Relaxed point defects in Sr2Bi2Se5 (P-3m1)

Each is one defect in a periodic cell, named by the atoms that it adds and removes. Nearby atoms may have rearranged, and its site needn't be the most stable one. Unless it was free, the lattice is the bulk crystal's, which may come from another functional.

One interstitial H atom (Bi14HSe35Sr14, charge +1), loosely relaxed in r2SCAN+rVV10:
64
Lattice="8.5392 7.3952 0 -2.1348 11.0927 0 0 0 16.909" pbc="T T T"
Se 6.409 11.107 0.001
Se 4.267 14.803 0.002
Sr 0.004 2.469 1.844
Sr 2.13 6.169 1.821
Sr 6.395 6.188 1.817
Sr 0.025 9.886 1.825
Sr 4.277 9.859 1.834
Sr 2.122 13.562 1.827
Sr 6.405 13.569 1.823
Se -0.004 4.946 3.682
Se 4.279 4.943 3.682
Se 2.139 8.625 3.704
Se 6.415 8.622 3.714
Se -0.01 12.327 3.717
Se 4.261 12.332 3.681
Se 6.412 16.078 3.718
Bi 2.226 3.781 5.543
Bi 6.407 18.221 5.531
Bi 0.058 7.334 5.632
Bi 4.306 7.442 5.588
Bi 2.108 11.077 5.594
Bi 6.327 11.168 5.559
Bi 4.225 14.744 5.646
Se 0.019 2.563 7.006
Se 6.416 6.112 7.084
Se 2.178 6.168 7.102
Se 0.013 9.803 7.085
Se 4.275 9.879 7.077
Se 2.129 13.56 7.095
Se 6.403 13.552 7.098
H 0.003 3.502 8.233
Se 4.262 4.939 9.805
Se 6.387 8.644 9.789
Se 2.124 8.656 9.801
Se -0.015 12.345 9.79
Se 4.263 12.336 9.798
Se 6.393 16.051 9.8
Se -0.013 4.926 9.851
Bi 2.148 3.689 11.296
Bi 4.256 7.389 11.285
Bi 8.514 7.424 11.265
Bi -0.005 7.5 11.314
Bi 2.148 11.117 11.262
Bi 6.38 11.083 11.303
Bi 4.275 14.802 11.282
Se 0.004 2.47 13.199
Se 2.135 6.183 13.189
Se 6.4 6.179 13.189
Se -0.006 9.841 13.175
Se 4.264 9.872 13.197
Se 2.139 13.564 13.197
Se 6.407 13.574 13.19
Sr 0 4.941 15.036
Sr 4.266 4.939 15.038
Sr 2.136 8.632 15.041
Sr 6.405 8.64 15.045
Sr 0.002 12.322 15.036
Sr 4.276 12.337 15.043
Sr 6.393 16.027 15.042
Se 0.005 0.005 16.9
Se 2.131 3.698 16.891
Se -0.006 7.411 16.902
Se 4.266 7.404 16.894
Se 2.144 11.098 16.892

One interstitial H atom (Bi32HSe80Sr32, charge -1), relaxed in r2SCAN+rVV10:
145
Lattice="0 0 16.909 17.0784 0 0 8.5392 14.7903 0" pbc="T T T"
Se 8.558 0.002 0.003
Se 12.789 0.002 0.003
Se 10.673 3.694 0.012
Se 4.28 7.412 0.003
Se 8.536 7.398 0.011
Se 12.811 7.398 0.011
Se 17.068 7.413 0.002
Se 6.395 11.077 0.002
Se 14.952 11.076 0.002
Se 19.213 11.094 0.005
H 2.135 1.234 1.008
Sr 4.11 2.374 1.769
Sr 17.238 2.374 1.769
Sr 10.673 13.743 1.769
Sr 8.505 2.461 1.854
Sr 12.842 2.461 1.853
Sr 6.384 6.136 1.853
Sr 14.963 6.136 1.853
Sr 10.673 6.162 1.855
Sr 19.213 6.193 1.865
Sr 8.552 9.89 1.853
Sr 12.795 9.89 1.853
Sr 17.073 9.858 1.852
Sr 21.352 9.857 1.852
Sr 14.969 13.542 1.864
Sr 23.456 13.543 1.865
Sr 19.212 13.563 1.852
Se 6.345 1.232 3.684
Se 10.673 1.244 3.675
Se 15 1.233 3.684
Se 4.242 4.876 3.683
Se 8.535 4.926 3.689
Se 12.811 4.926 3.69
Se 17.103 4.876 3.683
Se 6.414 8.618 3.676
Se 10.673 8.628 3.69
Se 14.931 8.619 3.676
Se 19.212 8.647 3.697
Se 17.096 12.312 3.697
Se 21.327 12.312 3.697
Se 8.569 12.37 3.683
Se 12.775 12.37 3.683
Se 2.132 1.229 3.93
Bi 8.529 0.004 5.601
Bi 12.819 0.004 5.601
Bi 6.382 3.687 5.588
Bi 10.675 3.693 5.599
Bi 14.966 3.686 5.588
Bi 4.266 7.386 5.601
Bi 8.533 7.401 5.6
Bi 12.816 7.401 5.6
Bi 17.082 7.387 5.601
Bi 6.411 11.103 5.601
Bi 10.674 11.12 5.589
Bi 14.937 11.103 5.601
Bi 19.213 11.094 5.614
Bi 0.008 0.006 5.654
Bi 4.26 0.007 5.653
Bi 2.135 3.688 5.654
Se 4.293 2.477 7.13
Se 8.534 2.462 7.073
Se 12.816 2.462 7.073
Se 17.057 2.477 7.13
Se 6.398 6.158 7.073
Se 10.675 6.163 7.076
Se 14.951 6.158 7.074
Se 19.214 6.212 7.105
Se 8.54 9.868 7.074
Se 12.809 9.868 7.074
Se 17.064 9.851 7.075
Se 21.364 9.851 7.075
Se 10.675 13.532 7.131
Se 14.988 13.534 7.104
Se 23.439 13.532 7.105
Se 19.214 13.576 7.074
Se 2.133 1.234 9.843
Se 6.395 1.233 9.84
Se 10.672 1.24 9.814
Se 14.949 1.233 9.84
Se 4.262 4.927 9.84
Se 8.518 4.921 9.819
Se 12.826 4.921 9.819
Se 17.082 4.926 9.84
Se 6.408 8.627 9.814
Se 14.937 8.627 9.814
Se 19.212 8.641 9.821
Se 10.673 8.652 9.819
Se 8.54 12.335 9.84
Se 12.805 12.335 9.84
Se 17.086 12.321 9.821
Se 21.337 12.321 9.82
Bi 0.011 0.007 11.342
Bi 4.256 0.007 11.343
Bi 2.134 3.683 11.343
Bi 6.391 3.691 11.315
Bi 10.673 3.701 11.291
Bi 14.955 3.691 11.316
Bi 8.542 7.394 11.291
Bi 12.805 7.393 11.292
Bi 17.079 7.399 11.295
Bi 21.346 7.399 11.295
Bi 10.673 11.107 11.315
Bi 14.947 11.092 11.295
Bi 19.212 11.093 11.316
Bi 23.478 11.092 11.295
Bi 17.08 14.787 11.295
Bi 21.344 14.787 11.295
Se 8.56 2.479 13.208
Se 12.789 2.478 13.208
Se 6.423 6.181 13.208
Se 10.674 6.167 13.224
Se 14.926 6.18 13.208
Se 19.215 6.192 13.194
Se 8.537 9.843 13.208
Se 12.812 9.842 13.208
Se 17.078 9.864 13.224
Se 21.35 9.864 13.224
Se 14.965 13.55 13.195
Se 19.213 13.563 13.224
Se 23.462 13.551 13.195
Se 4.233 2.448 13.255
Se 17.116 2.448 13.254
Se 10.675 13.606 13.254
Sr 6.432 1.234 15.033
Sr 14.916 1.235 15.034
Sr 4.283 4.956 15.033
Sr 17.065 4.957 15.033
Sr 8.525 12.304 15.033
Sr 12.822 12.303 15.033
Sr 10.674 1.236 15.066
Sr 8.538 4.931 15.073
Sr 12.81 4.931 15.073
Sr 6.406 8.629 15.066
Sr 10.674 8.631 15.073
Sr 14.942 8.629 15.066
Sr 19.214 8.629 15.069
Sr 17.078 12.328 15.069
Sr 21.348 12.328 15.068
Sr 2.134 1.234 15.33
Se 19.213 3.91 16.835
Se 12.991 14.685 16.834
Se 25.434 14.685 16.834
Se 6.377 3.683 16.902
Se 14.97 3.684 16.903
Se 10.673 11.124 16.903

One interstitial H atom (Bi32HSe80Sr32, atomic moments summing to 0.6 μB), relaxed in r2SCAN+rVV10:
145
Lattice="0 0 16.909 17.0784 0 0 8.5392 14.7903 0" pbc="T T T"
Se 8.542 0.001 0.001
Se 12.806 0.001 0.001
Se 6.396 3.694 -0.001
Se 10.674 3.699 0.001
Se 4.271 7.398 0.001
Se 8.54 7.395 0.001
Se 12.808 7.396 0.001
Se 17.076 7.398 0.001
Se 6.403 11.091 0.001
Se 10.674 11.102 -0.001
Se 14.944 11.091 0.001
Se 19.213 11.093 0.001
H 2.132 1.232 0.972
Sr 4.232 2.443 1.834
Sr 17.114 2.444 1.835
Sr 10.674 13.6 1.834
Sr 8.534 2.464 1.852
Sr 12.815 2.464 1.852
Sr 6.402 6.157 1.852
Sr 10.674 6.162 1.852
Sr 14.947 6.157 1.852
Sr 19.214 6.18 1.865
Sr 8.542 9.865 1.852
Sr 12.806 9.864 1.852
Sr 17.077 9.858 1.853
Sr 21.35 9.859 1.853
Sr 14.96 13.548 1.865
Sr 23.468 13.548 1.865
Sr 19.213 13.559 1.853
Se 6.39 1.23 3.691
Se 10.675 1.232 3.693
Se 14.959 1.23 3.691
Se 4.264 4.913 3.691
Se 8.54 4.927 3.693
Se 12.809 4.927 3.693
Se 17.086 4.914 3.691
Se 6.407 8.623 3.693
Se 10.674 8.624 3.693
Se 14.942 8.623 3.693
Se 19.214 8.635 3.7
Se 8.548 12.335 3.691
Se 12.801 12.335 3.69
Se 17.088 12.316 3.7
Se 21.34 12.317 3.7
Se 2.136 1.229 3.756
Bi 4.274 -0.001 5.629
Bi 8.54 0.003 5.609
Bi 12.81 0.004 5.608
Bi 17.076 0 5.629
Bi 6.402 3.696 5.606
Bi 10.675 3.699 5.608
Bi 14.949 3.697 5.606
Bi 19.214 3.702 5.629
Bi 4.272 7.395 5.608
Bi 8.541 7.396 5.608
Bi 12.809 7.396 5.608
Bi 17.077 7.395 5.609
Bi 6.407 11.093 5.608
Bi 10.675 11.099 5.606
Bi 14.942 11.093 5.609
Bi 19.214 11.094 5.616
Se 4.277 2.469 7.102
Se 8.539 2.465 7.086
Se 12.81 2.465 7.086
Se 17.072 2.469 7.102
Se 6.405 6.161 7.086
Se 10.675 6.162 7.089
Se 14.945 6.162 7.086
Se 19.214 6.172 7.095
Se 8.54 9.861 7.086
Se 12.809 9.861 7.086
Se 17.073 9.857 7.091
Se 21.354 9.857 7.09
Se 10.674 13.55 7.102
Se 14.953 13.553 7.095
Se 19.214 13.564 7.09
Se 23.475 13.553 7.094
Se 2.134 1.234 9.83
Se 6.4 1.234 9.827
Se 10.673 1.234 9.817
Se 14.946 1.234 9.827
Se 4.267 4.929 9.827
Se 8.533 4.93 9.82
Se 12.812 4.929 9.82
Se 17.079 4.929 9.827
Se 6.404 8.629 9.817
Se 10.673 8.635 9.82
Se 14.942 8.629 9.817
Se 19.212 8.63 9.819
Se 8.54 12.33 9.827
Se 12.807 12.33 9.827
Se 17.079 12.326 9.82
Se 21.346 12.326 9.819
Bi 0.001 0.001 11.312
Bi 4.266 0.001 11.312
Bi 8.539 -0.001 11.298
Bi 12.806 -0.001 11.297
Bi 2.134 3.695 11.312
Bi 6.401 3.697 11.303
Bi 10.672 3.697 11.295
Bi 14.944 3.697 11.303
Bi 8.537 7.396 11.295
Bi 12.808 7.396 11.295
Bi 17.077 7.396 11.297
Bi 21.347 7.397 11.297
Bi 10.673 11.095 11.303
Bi 14.944 11.092 11.298
Bi 19.212 11.092 11.301
Bi 23.48 11.092 11.297
Se 4.258 2.463 13.23
Se 8.547 2.474 13.211
Se 12.799 2.474 13.211
Se 17.088 2.463 13.229
Se 6.411 6.173 13.211
Se 10.673 6.167 13.214
Se 14.934 6.172 13.211
Se 19.212 6.173 13.211
Se 8.537 9.856 13.211
Se 12.808 9.855 13.212
Se 17.077 9.864 13.215
Se 21.348 9.864 13.215
Se 10.673 13.574 13.23
Se 14.948 13.559 13.211
Se 19.212 13.563 13.215
Se 23.476 13.559 13.211
Sr 6.42 1.239 15.042
Sr 14.926 1.24 15.042
Sr 4.281 4.944 15.042
Sr 17.066 4.944 15.042
Sr 8.534 12.311 15.042
Sr 12.812 12.311 15.042
Sr 2.134 1.234 15.121
Sr 10.673 1.235 15.059
Sr 8.539 4.932 15.059
Sr 12.807 4.933 15.059
Sr 6.404 8.629 15.059
Sr 10.673 8.629 15.059
Sr 14.943 8.629 15.059
Sr 19.213 8.629 15.059
Sr 17.077 12.327 15.058
Sr 21.348 12.327 15.059
Se 14.951 3.694 16.907
Se 19.213 3.767 16.884
Se 12.869 14.756 16.884
Se 25.557 14.757 16.884

One interstitial F atom (Bi14FSe35Sr14, charge +1), relaxed in r2SCAN+rVV10:
64
Lattice="8.5392 7.3952 0 -2.1348 11.0927 0 0 0 16.909" pbc="T T T"
Se 2.135 3.616 0.005
Se 4.328 14.756 0.002
Se 0.061 7.38 0.077
Se 6.413 11.144 0.055
F -1.95 11.196 1.308
Sr 6.583 6.276 1.731
Sr 0.032 2.422 1.948
Sr 2.206 6.154 1.904
Sr 4.239 9.882 1.889
Sr 2.182 13.581 1.885
Sr 6.432 13.564 1.934
Sr -0.019 9.903 1.953
Se 0.049 4.934 3.723
Se 4.39 4.983 3.679
Se 2.149 8.633 3.737
Se 6.38 8.648 3.724
Se 4.284 12.327 3.736
Se 6.406 16.01 3.748
Se 0.097 12.366 3.786
Bi 2.196 3.723 5.632
Bi 0.041 7.403 5.648
Bi 4.314 7.412 5.628
Bi -2.102 11.11 5.641
Bi 6.444 11.111 5.629
Bi 4.308 14.818 5.628
Bi 2.18 11.116 5.659
Se 0.05 2.481 7.093
Se 2.185 6.176 7.118
Se 6.455 6.172 7.11
Se 0.029 9.868 7.127
Se 4.341 9.876 7.135
Se 2.165 13.577 7.12
Se 6.443 13.568 7.105
Se -0.022 4.924 9.72
Se 2.107 8.602 9.745
Se -0.108 12.368 9.747
Se 4.209 12.405 9.727
Se 4.25 4.94 9.795
Se 6.362 8.526 9.774
Se 6.382 15.987 9.816
Bi -0.037 7.33 11.234
Bi 4.168 7.429 11.196
Bi 6.4 11.046 11.158
Bi 2.03 11.13 11.237
Bi 4.244 14.704 11.2
Bi 2.088 3.726 11.262
Bi -2.109 11.111 11.26
Se -0.06 2.515 13.107
Se 0.034 9.822 13.122
Se 4.058 9.979 13.052
Se 6.391 13.296 13.1
Se 2.144 6.145 13.223
Se 2.071 13.574 13.179
Se 6.764 6.359 13.735
Sr 6.08 9.053 14.917
Sr 6.623 15.528 14.932
Sr -0.086 12.283 14.961
Sr 0.065 4.863 15.095
Sr 4.302 4.943 15.123
Sr 2.101 8.623 15.066
Sr 4.156 12.359 15.076
Se 7.947 7.051 15.775
Se 4.254 7.456 16.892
Se 2.037 11.099 16.895

One interstitial F atom (Bi32FSe80Sr32, charge -1), relaxed in r2SCAN+rVV10:
145
Lattice="0 0 16.909 17.0784 0 0 8.5392 14.7903 0" pbc="T T T"
Se 8.566 0.001 0.004
Se 12.782 0.002 0.004
Se 10.674 3.696 0.008
Se 4.284 7.417 0.004
Se 8.538 7.396 0.008
Se 12.809 7.395 0.011
Se 17.062 7.416 0.004
Se 6.393 11.07 0.004
Se 14.953 11.068 0.004
Se 19.213 11.092 0.007
F 2.135 1.23 1.02
Sr 4.136 2.387 1.776
Sr 17.213 2.387 1.777
Sr 10.674 13.712 1.777
Sr 8.509 2.459 1.853
Sr 12.837 2.46 1.855
Sr 6.385 6.139 1.853
Sr 14.962 6.139 1.855
Sr 10.673 6.162 1.855
Sr 19.213 6.203 1.867
Sr 8.549 9.887 1.855
Sr 12.797 9.887 1.854
Sr 17.073 9.856 1.856
Sr 21.352 9.858 1.854
Sr 14.979 13.536 1.867
Sr 23.449 13.538 1.866
Sr 19.214 13.561 1.855
Se 6.347 1.231 3.688
Se 10.674 1.241 3.678
Se 15 1.232 3.689
Se 4.243 4.876 3.687
Se 8.535 4.925 3.684
Se 12.811 4.927 3.69
Se 17.106 4.878 3.687
Se 6.413 8.619 3.68
Se 10.674 8.628 3.69
Se 14.932 8.618 3.682
Se 19.214 8.651 3.705
Se 17.101 12.31 3.705
Se 21.33 12.312 3.703
Se 8.568 12.371 3.689
Se 12.78 12.369 3.687
Se 2.135 1.227 3.985
Bi 8.531 0.002 5.609
Bi 12.819 0.002 5.607
Bi 6.386 3.687 5.592
Bi 10.675 3.693 5.597
Bi 14.965 3.689 5.591
Bi 4.266 7.388 5.609
Bi 8.534 7.399 5.597
Bi 12.815 7.4 5.602
Bi 17.086 7.39 5.609
Bi 6.41 11.103 5.608
Bi 10.676 11.117 5.592
Bi 14.941 11.103 5.61
Bi 19.216 11.095 5.617
Bi 0.009 0.006 5.669
Bi 4.263 0.005 5.669
Bi 2.136 3.689 5.668
Se 4.297 2.479 7.139
Se 8.536 2.463 7.076
Se 12.814 2.464 7.073
Se 17.052 2.481 7.139
Se 6.402 6.159 7.077
Se 10.674 6.161 7.078
Se 14.95 6.16 7.077
Se 19.216 6.222 7.117
Se 21.366 9.85 7.082
Se 8.542 9.864 7.072
Se 12.81 9.866 7.078
Se 17.067 9.853 7.083
Se 10.676 13.525 7.142
Se 14.999 13.528 7.118
Se 23.431 13.528 7.114
Se 19.215 13.578 7.081
Se 2.135 1.232 9.846
Se 6.397 1.23 9.841
Se 10.674 1.24 9.811
Se 14.949 1.231 9.841
Se 4.262 4.926 9.841
Se 8.524 4.924 9.819
Se 12.828 4.92 9.815
Se 17.083 4.928 9.846
Se 6.409 8.627 9.811
Se 14.939 8.626 9.812
Se 19.211 8.642 9.822
Se 10.674 8.652 9.814
Se 8.539 12.333 9.843
Se 12.809 12.332 9.846
Se 17.088 12.318 9.823
Se 21.336 12.319 9.823
Bi 0.012 0.007 11.344
Bi 4.258 0.007 11.346
Bi 2.135 3.682 11.345
Bi 6.396 3.692 11.311
Bi 10.676 3.698 11.289
Bi 14.953 3.691 11.314
Bi 8.542 7.397 11.289
Bi 12.807 7.394 11.288
Bi 17.079 7.402 11.298
Bi 21.347 7.4 11.294
Bi 10.675 11.103 11.313
Bi 14.951 11.088 11.298
Bi 19.213 11.092 11.32
Bi 23.476 11.09 11.297
Bi 17.083 14.785 11.294
Bi 21.343 14.786 11.296
Se 8.566 2.48 13.202
Se 12.789 2.479 13.205
Se 6.428 6.183 13.202
Se 10.675 6.167 13.219
Se 14.92 6.182 13.204
Se 19.214 6.196 13.189
Se 8.539 9.84 13.206
Se 12.812 9.835 13.204
Se 17.079 9.862 13.233
Se 21.35 9.861 13.226
Se 14.971 13.545 13.189
Se 23.458 13.548 13.191
Se 19.213 13.562 13.225
Se 4.239 2.45 13.255
Se 17.118 2.447 13.256
Se 10.677 13.606 13.255
Sr 6.443 1.233 15.026
Sr 14.907 1.234 15.027
Sr 4.289 4.964 15.026
Sr 17.059 4.963 15.025
Sr 8.522 12.296 15.026
Sr 12.827 12.293 15.025
Sr 10.675 1.236 15.066
Sr 8.54 4.931 15.068
Sr 12.809 4.931 15.071
Sr 6.408 8.628 15.066
Sr 10.675 8.63 15.071
Sr 14.94 8.626 15.068
Sr 19.214 8.628 15.074
Sr 17.078 12.326 15.074
Sr 21.348 12.326 15.071
Sr 2.136 1.233 15.337
Se 19.212 3.955 16.816
Se 13.033 14.66 16.816
Se 25.394 14.662 16.816
Se 6.382 3.684 16.9
Se 14.967 3.683 16.903
Se 10.673 11.121 16.902

One interstitial Li atom (Bi14LiSe35Sr14, charge -1), loosely relaxed in r2SCAN+rVV10:
64
Lattice="8.5392 7.3952 0 -2.1348 11.0927 0 0 0 16.909" pbc="T T T"
Sr 0.003 2.475 1.777
Sr 2.134 6.164 1.758
Sr 6.395 6.163 1.775
Sr 4.292 9.849 1.801
Sr 0.008 9.852 1.777
Sr 2.116 13.542 1.801
Sr 6.4 13.581 1.797
Se 0.005 4.934 3.599
Se 4.265 4.939 3.602
Se 2.131 8.613 3.603
Se 6.437 8.606 3.628
Se -0.033 12.304 3.627
Se 4.271 12.319 3.608
Se 6.407 16.057 3.625
Li -2.13 11.092 4.399
Bi 2.138 3.704 5.519
Bi 0.007 7.393 5.529
Bi 4.267 7.388 5.533
Bi 2.148 11.088 5.516
Bi 6.421 11.101 5.514
Bi 4.266 14.797 5.506
Se 2.132 6.152 6.986
Se 4.286 9.88 6.98
Se 2.166 13.54 6.974
Se 6.396 13.554 6.974
Se 0.026 2.888 7.187
Se 6.044 5.941 7.198
Se 0.347 9.668 7.189
Bi 8.531 7.403 7.281
Se 6.132 8.776 9.736
Se 0.275 12.493 9.737
Se 6.381 15.702 9.745
Se 4.267 12.338 9.827
Se 4.21 4.938 9.873
Se 0.006 4.964 9.873
Se 2.131 8.591 9.865
Bi -2.134 11.091 10.448
Bi 4.252 7.372 11.349
Bi 2.163 11.072 11.317
Bi 6.403 11.132 11.32
Bi 4.226 14.779 11.33
Bi 2.105 3.71 11.363
Bi 0.008 7.405 11.357
Se 6.409 6.16 13.149
Se -0.014 2.469 13.156
Se 2.132 6.165 13.244
Se 0.003 9.872 13.152
Se 4.285 9.879 13.23
Se 2.137 13.537 13.229
Se 6.386 13.561 13.233
Sr -0.008 4.901 15.016
Sr 4.298 4.939 15.01
Sr 6.431 8.612 14.971
Sr 2.116 8.651 15.01
Sr -0.032 12.308 14.972
Sr 6.401 16.058 14.971
Sr 4.268 12.323 15.059
Se 2.145 3.685 16.849
Se -0.015 7.396 16.845
Se 4.274 7.408 16.847
Se -0.001 0.001 16.859
Se 2.127 11.093 16.867
Se 6.406 11.087 16.868
Se 4.272 14.796 16.866

One interstitial Li atom (Bi14LiSe35Sr14, atomic moments summing to 0.7 μB), loosely relaxed in r2SCAN+rVV10:
64
Lattice="8.5392 7.3952 0 -2.1348 11.0927 0 0 0 16.909" pbc="T T T"
Sr 0.007 2.469 1.794
Sr 2.134 6.162 1.775
Sr 6.402 6.166 1.792
Sr 4.298 9.839 1.805
Sr 0.006 9.854 1.791
Sr 2.113 13.543 1.802
Sr 6.408 13.586 1.799
Se 0.004 4.933 3.586
Se 4.269 4.933 3.586
Se 2.134 8.615 3.586
Se 6.447 8.613 3.636
Se -0.022 12.296 3.632
Se 4.276 12.318 3.586
Se 6.402 16.051 3.631
Li -2.119 11.083 4.523
Bi 2.162 3.711 5.481
Bi -0.001 7.376 5.496
Bi 4.254 7.41 5.49
Bi 2.149 11.106 5.489
Bi 6.409 11.095 5.491
Bi 4.275 14.788 5.482
Se 2.14 6.154 6.956
Se 4.308 9.862 6.976
Se 2.135 13.529 6.974
Se 6.396 13.582 6.975
Se 0.022 2.849 7.092
Se 6.074 5.964 7.099
Se 0.303 9.693 7.084
Bi 8.521 7.411 7.452
Se 4.197 4.909 9.807
Se -0.011 4.993 9.809
Se 2.159 8.596 9.799
Se 6.371 8.642 9.792
Se 0.023 12.342 9.802
Se 4.256 12.333 9.756
Se 6.388 15.995 9.806
Bi 2.113 3.707 11.287
Bi 0.005 7.398 11.283
Bi 4.245 7.38 11.27
Bi 8.532 7.394 11.302
Bi 2.168 11.07 11.257
Bi 6.394 11.137 11.253
Bi 4.223 14.768 11.258
Se -0.028 2.448 13.17
Se 2.136 6.165 13.185
Se 6.429 6.163 13.165
Se -0.003 9.892 13.168
Se 4.267 9.872 13.171
Se 6.393 13.549 13.168
Se 2.142 13.558 13.169
Sr -0.011 4.919 15.02
Sr 4.285 4.926 15.019
Sr 2.13 8.641 15.019
Sr 6.397 8.626 15.021
Sr 0.001 12.329 15.019
Sr 4.268 12.323 15.032
Sr 6.407 16.02 15.015
Se 2.137 3.698 16.838
Se 0 7.394 16.835
Se 4.267 7.393 16.838
Se -2.133 11.092 16.847
Se 2.14 11.087 16.856
Se 6.408 11.096 16.856
Se 4.267 14.791 16.854

One interstitial Li atom (Bi32LiSe80Sr32, charge +1), relaxed in r2SCAN+rVV10:
145
Lattice="0 0 16.909 17.0784 0 0 8.5392 14.7903 0" pbc="T T T"
Se 2.143 3.709 -0.001
Se 14.934 3.708 -0.001
Se 4.269 7.393 -0.001
Se 12.809 7.393 -0.001
Se 17.077 7.405 0.012
Se 6.395 11.076 0
Se 10.682 11.077 -0.001
Se 14.954 11.083 0.012
Se 19.201 11.083 0.012
Se 8.539 14.788 0
Se 12.826 14.788 -0.001
Se 17.078 14.788 0
Se 21.33 14.787 0
Sr 4.294 2.475 1.825
Sr 8.54 2.461 1.847
Sr 12.786 2.474 1.826
Sr 17.079 2.481 1.825
Sr 6.405 6.16 1.847
Sr 10.675 6.16 1.847
Sr 8.54 9.831 1.826
Sr 10.691 13.545 1.826
Sr 23.467 13.545 1.826
Sr 14.943 6.163 1.86
Sr 19.215 6.164 1.859
Sr 12.813 9.852 1.86
Sr 17.078 9.856 1.876
Sr 21.344 9.853 1.86
Sr 14.95 13.552 1.86
Sr 19.208 13.552 1.86
Se 2.168 1.246 3.634
Se 14.914 1.245 3.635
Se 8.54 12.283 3.636
Se 6.405 1.23 3.705
Se 10.677 1.23 3.706
Se 4.274 4.921 3.705
Se 8.541 4.924 3.697
Se 12.807 4.92 3.706
Se 17.08 4.921 3.699
Se 6.41 8.623 3.706
Se 10.671 8.62 3.706
Se 14.941 8.619 3.712
Se 19.217 8.62 3.711
Se 12.808 12.32 3.699
Se 17.079 12.321 3.712
Se 21.352 12.321 3.7
Bi 0.002 -0.001 5.333
Bi 4.29 0.02 5.59
Bi 12.79 0.022 5.593
Bi 2.165 3.704 5.591
Bi 6.42 3.705 5.623
Bi 10.66 3.705 5.624
Bi 14.916 3.703 5.592
Bi 4.271 7.395 5.621
Bi 8.54 7.378 5.624
Bi 12.809 7.394 5.622
Bi 17.079 7.389 5.615
Bi 6.415 11.064 5.593
Bi 10.667 11.064 5.591
Bi 14.94 11.093 5.615
Bi 19.217 11.094 5.615
Bi 17.079 14.789 5.621
Se 17.079 2.387 7.005
Se 10.612 13.592 7.004
Se 23.55 13.596 7.006
Se 4.274 2.464 7.086
Se 8.538 2.46 7.103
Se 12.805 2.466 7.087
Se 14.939 6.143 7.089
Se 19.217 6.144 7.089
Se 6.402 6.161 7.103
Se 10.675 6.161 7.104
Se 8.54 9.855 7.088
Se 12.792 9.862 7.09
Se 17.078 9.858 7.089
Se 21.364 9.863 7.089
Se 14.931 13.566 7.089
Se 19.225 13.567 7.089
Li 0.001 0.001 8.453
Se 6.391 1.218 9.819
Se 10.686 1.218 9.819
Se 4.253 4.921 9.819
Se 8.539 4.928 9.818
Se 12.825 4.923 9.818
Se 17.077 4.93 9.82
Se 6.399 8.641 9.819
Se 10.678 8.641 9.819
Se 14.942 8.624 9.804
Se 19.215 8.623 9.804
Se 12.813 12.319 9.821
Se 17.079 12.326 9.805
Se 21.343 12.321 9.822
Se 2.067 1.189 9.903
Se 15.004 1.193 9.904
Se 8.538 12.398 9.903
Bi 6.399 3.691 11.293
Bi 10.677 3.692 11.293
Bi 14.951 3.72 11.317
Bi 19.202 3.72 11.315
Bi 4.267 7.39 11.287
Bi 8.538 7.395 11.293
Bi 12.808 7.391 11.287
Bi 17.077 7.407 11.284
Bi 10.701 11.082 11.316
Bi 14.957 11.08 11.284
Bi 19.197 11.08 11.285
Bi 23.452 11.081 11.317
Bi 12.826 14.763 11.316
Bi 17.076 14.787 11.287
Bi 21.326 14.765 11.318
Bi 8.536 14.784 11.574
Se 4.265 2.464 13.208
Se 8.538 2.464 13.196
Se 12.809 2.465 13.21
Se 6.4 6.165 13.197
Se 10.675 6.166 13.196
Se 14.946 6.164 13.203
Se 19.207 6.162 13.202
Se 8.537 9.864 13.209
Se 12.81 9.865 13.203
Se 17.076 9.861 13.211
Se 21.343 9.864 13.203
Se 14.94 13.555 13.203
Se 19.212 13.555 13.203
Se 17.076 2.501 13.272
Se 10.703 13.539 13.273
Se 23.449 13.539 13.274
Sr 6.409 1.233 15.048
Sr 10.667 1.233 15.049
Sr 4.272 4.932 15.048
Sr 8.538 4.929 15.032
Sr 12.803 4.933 15.048
Sr 6.402 8.621 15.049
Sr 10.674 8.621 15.048
Sr 2.15 1.24 15.082
Sr 14.925 1.24 15.082
Sr 17.077 4.954 15.082
Sr 14.942 8.625 15.061
Sr 19.212 8.625 15.061
Sr 8.538 12.305 15.083
Sr 12.831 12.311 15.082
Sr 17.077 12.324 15.061
Sr 21.323 12.31 15.083
Se 6.416 3.703 16.896
Se 10.663 3.702 16.897
Se 8.539 7.38 16.897
